Relaxed crystal structures

Ca4Ta6O19 (I23), relaxed in HSE06:
{"group": "I23", "cell": {"a": 9.271}, "sites": [["Ca", "8c", 0.1408, 0.1408, 0.1408], ["Ta", "12e", 0.1664, 0.5, 0], ["O", "2a", 0, 0, 0], ["O", "12d", 0.3627, 0, 0], ["O", "24f", 0.0236, 0.2869, 0.3296]]}

Ca2AlTaN4 (I-4), relaxed in HSE06:
{"group": "I-4", "cell": {"a": 5.348, "c": 8.061}, "sites": [["Ta", "2a", 0, 0, 0], ["Al", "2c", 0, 0.5, 0.25], ["Ca", "2b", 0, 0, 0.5], ["Ca", "2d", 0, 0.5, 0.75], ["N", "8g", 0.1756, 0.2517, 0.1286]]}

CaZnTaN3 (Cc), relaxed in HSE06:
{"group": "Cc", "cell": {"a": 10.585, "b": 6.104, "c": 5.394, "beta": 89.71}, "sites": [["Ca", "4a", 0, 0.321, 0.51], ["Ta", "4a", 0.1756, 0.1661, 0.0271], ["Zn", "4a", 0.8377, 0.1559, 0.0361], ["N", "4a", 0.1912, 0.1339, 0.3887], ["N", "4a", 0.8081, 0.1508, 0.4097], ["N", "4a", 0.0126, 0.2905, 0.9665]]}

CaCuZnTa2N5 (Cc), relaxed in HSE06:
{"group": "Cc", "cell": {"a": 17.333, "b": 5.913, "c": 5.388, "beta": 89.58}, "sites": [["Ca", "4a", 0, 0.6862, 0.01], ["Ta", "4a", 0.1111, 0.1696, 0.0265], ["Cu", "4a", 0.2079, 0.6825, 0.0308], ["Ta", "4a", 0.3002, 0.1762, 0.0065], ["Zn", "4a", 0.4001, 0.666, 0.0204], ["N", "4a", 0.012, 0.7055, 0.4594], ["N", "4a", 0.1138, 0.1325, 0.3857], ["N", "4a", 0.2041, 0.6663, 0.4171], ["N", "4a", 0.3106, 0.1328, 0.3678], ["N", "4a", 0.3847, 0.6515, 0.3942]]}

CaYTa2O3N3 (R3), relaxed in HSE06:
{"group": "R3", "cell": {"a": 5.567, "c": 13.975}, "sites": [["Y", "3a", 0, 0, 0.28], ["Ca", "3a", 0, 0, 0.76], ["Ta", "3a", 0, 0, -0.0082], ["Ta", "3a", 0, 0, 0.5118], ["N", "9b", 0.4106, 0.0042, 0.2455], ["O", "9b", 0.5854, 0.0135, 0.7402]]}

CaScTa2O3N3 (R3), relaxed in HSE06:
{"group": "R3", "cell": {"a": 5.436, "c": 14.12}, "sites": [["Sc", "3a", 0, 0, 0.289], ["Ca", "3a", 0, 0, 0.7556], ["Ta", "3a", 0, 0, -0.016], ["Ta", "3a", 0, 0, 0.5079], ["N", "9b", 0.3797, 0.0043, 0.239], ["O", "9b", 0.5889, 0.0178, 0.7322]]}

CaTa2SbO3N3 (R3), relaxed in r2SCAN:
{"group": "R3", "cell": {"a": 5.644, "c": 14.018}, "sites": [["Sb", "3a", 0, 0, 0.291], ["Ca", "3a", 0, 0, 0.7596], ["Ta", "3a", 0, 0, -0.01], ["Ta", "3a", 0, 0, 0.5149], ["N", "9b", 0.4245, 0.0035, 0.2481], ["O", "9b", 0.5951, 0.028, 0.7376]]}

CaScTaNbO3N3 (R3), relaxed in HSE06:
{"group": "R3", "cell": {"a": 5.44, "c": 14.085}, "sites": [["Sc", "3a", 0, 0, 0.289], ["Ca", "3a", 0, 0, 0.7519], ["Nb", "3a", 0, 0, -0.0197], ["Ta", "3a", 0, 0, 0.5054], ["N", "9b", 0.3803, 0.0043, 0.2385], ["O", "9b", 0.5906, 0.02, 0.7318]]}

CaZrTa2O2N4 (P1), relaxed in r2SCAN:
{"group": "P1", "cell": {"a": 5.723, "b": 5.687, "c": 5.71, "alpha": 57.7, "beta": 57.34, "gamma": 56.98}, "sites": [["Zr", "1a", 0.289, 0.289, 0.289], ["Ca", "1a", 0.7641, 0.7728, 0.7674], ["Ta", "1a", 1.0099, 1.0092, 0.9758], ["Ta", "1a", 0.5075, 0.516, 0.5137], ["N", "1a", 0.6059, 0.8802, 0.2332], ["N", "1a", 0.2384, 0.6295, 0.8695], ["N", "1a", 0.867, 0.2407, 0.611], ["N", "1a", 0.31, 0.1872, 0.7138], ["O", "1a", 0.7045, 0.3424, 0.1551], ["O", "1a", 0.1489, 0.7403, 0.3217]]}

CaTa3ON5 (P1), relaxed in r2SCAN:
{"group": "P1", "cell": {"a": 5.786, "b": 5.717, "c": 5.719, "alpha": 56.49, "beta": 56.27, "gamma": 55.68}, "sites": [["Ta", "1a", 0.291, 0.291, 0.291], ["Ca", "1a", 0.7579, 0.7678, 0.7809], ["Ta", "1a", -0.0096, 0.0168, 0.9891], ["Ta", "1a", 0.5028, 0.4992, 0.5167], ["N", "1a", 0.5508, 0.8992, 0.2421], ["N", "1a", 0.2136, 0.5967, 0.9072], ["N", "1a", 0.8714, 0.247, 0.6012], ["N", "1a", 0.2938, 0.1823, 0.728], ["N", "1a", 0.6763, 0.3318, 0.1791], ["O", "1a", 0.1208, 0.7305, 0.3379]]}

CaTa3ON5 (P1), relaxed in HSE06:
{"group": "P1", "cell": {"a": 5.778, "b": 5.707, "c": 5.711, "alpha": 56.48, "beta": 56.25, "gamma": 55.68}, "sites": [["Ta", "1a", 0.291, 0.291, 0.291], ["Ca", "1a", 0.757, 0.7668, 0.7799], ["Ta", "1a", -0.0101, 0.0162, 0.9884], ["Ta", "1a", 0.5028, 0.4991, 0.5163], ["N", "1a", 0.5512, 0.8988, 0.2419], ["N", "1a", 0.2135, 0.5964, 0.9068], ["N", "1a", 0.8708, 0.2465, 0.6013], ["N", "1a", 0.2923, 0.183, 0.7272], ["N", "1a", 0.6759, 0.3305, 0.1799], ["O", "1a", 0.1215, 0.7289, 0.3368]]}

CaTa3ON5 (P32), relaxed in HSE06:
{"group": "P3_2", "cell": {"a": 5.394, "c": 14.43}, "sites": [["Ta", "3a", -0.0031, 0.6789, 0.291], ["Ta", "3a", 0.6674, 0.033, 0.3302], ["Ta", "3a", 1.0298, 0.6817, 0.5056], ["Ca", "3a", 0.3453, 0.3484, 0.4336], ["N", "3a", 0.333, 0.6704, 0.235], ["N", "3a", 0.9851, 1.0108, 0.2353], ["N", "3a", 0.6436, 0.3197, 0.24], ["N", "3a", 0.9117, 0.36, 0.4021], ["N", "3a", 0.3009, 0.906, 0.3959], ["O", "3a", 0.752, 0.7497, 0.3935]]}

CaTa3ON5 (P31), relaxed in HSE06:
{"group": "P3_1", "cell": {"a": 5.393, "c": 14.39}, "sites": [["Ta", "3a", 0.6797, 0.6642, 0.291], ["Ta", "3a", 0.3329, 0.0159, 0.3307], ["Ta", "3a", 0.6886, 0.6748, 0.5058], ["Ca", "3a", 1.0112, 0.3426, 0.4333], ["N", "3a", 1.009, 0.6644, 0.2356], ["N", "3a", 0.6601, 1.0078, 0.2385], ["N", "3a", 0.3199, 0.315, 0.2368], ["N", "3a", 0.5805, 0.3564, 0.3996], ["N", "3a", 0.972, 0.9008, 0.3974], ["O", "3a", 0.4209, 0.7457, 0.3963]]}

CaTa2NbON5 (P31), relaxed in HSE06:
{"group": "P3_1", "cell": {"a": 5.395, "c": 14.428}, "sites": [["Ta", "3a", 0.675, 0.6602, 0.291], ["Ta", "3a", 0.3269, 0.0118, 0.3301], ["Nb", "3a", 0.6925, 0.6731, 0.5068], ["Ca", "3a", 0.0101, 0.3402, 0.4334], ["N", "3a", 0.0043, 0.6639, 0.2343], ["N", "3a", 0.6574, 0.008, 0.2367], ["N", "3a", 0.3154, 0.3142, 0.2352], ["N", "3a", 0.5778, 0.3547, 0.3975], ["N", "3a", 0.9675, 0.8993, 0.3961], ["O", "3a", 0.4142, 0.7432, 0.3928]]}

CaTa3ON5 (Cmcm), relaxed in HSE06:
{"group": "Cmcm", "cell": {"a": 9.178, "b": 10.245, "c": 10.398}, "sites": [["Ca", "8g", 0.3138, 0.3909, 0.25], ["Ta", "8f", 0, 0.1383, 0.0817], ["Ta", "16h", 0.3364, 0.136, 0.0674], ["O", "8g", 0.3303, 0.074, 0.25], ["N", "4c", 0, 0.0553, 0.25], ["N", "4b", 0, 0.5, 0], ["N", "8e", 0.1721, 0, 0], ["N", "8f", 0, 0.2419, 0.6094], ["N", "16h", 0.3324, 0.2423, 0.605]]}

CaTa3ON5 (Iba2), relaxed in HSE06:
{"group": "Iba2", "cell": {"a": 10.027, "b": 9.931, "c": 9.926}, "sites": [["Ca", "8c", 0.2519, 0.0062, 0.25], ["Ta", "8c", 0.4863, 0.7467, 0.2455], ["Ta", "8c", 0.2458, 0.2394, -0.0008], ["Ta", "4a", 0, 0, 0.4826], ["Ta", "4b", 0, 0.5, 0.5235], ["O", "8c", 0.423, 0.8987, 0.3633], ["N", "8c", 0.3835, 0.1536, 0.1226], ["N", "8c", 0.132, 0.1324, 0.4053], ["N", "8c", 0.5886, 0.612, 0.618], ["N", "8c", 0.6329, 0.3297, 0.8485], ["N", "8c", 0.8569, 0.3756, 0.5879]]}

CaTa3ON5 (Ama2), relaxed in HSE06:
{"group": "Ama2", "cell": {"a": 10.391, "b": 10.272, "c": 9.21}, "sites": [["Ca", "4b", 0.25, 0.3923, 0.306], ["Ca", "4b", 0.25, 0.3913, 0.6781], ["Ta", "8c", 0.0814, 0.1382, 0.9818], ["Ta", "8c", 0.068, 0.1369, 0.3186], ["Ta", "8c", 0.0676, 0.1363, 0.6458], ["O", "4b", 0.25, 0.0739, 0.3223], ["O", "4b", 0.25, 0.0744, 0.6614], ["N", "4b", 0.25, 0.0561, -0.0079], ["N", "4a", 0, 0, 0.4978], ["N", "4a", 0, 0, 0.1711], ["N", "4a", 0, 0, 0.8287], ["N", "8c", 0.6093, 0.2416, -0.0087], ["N", "8c", 0.6055, 0.2417, 0.3231], ["N", "8c", 0.6045, 0.2425, 0.659]]}
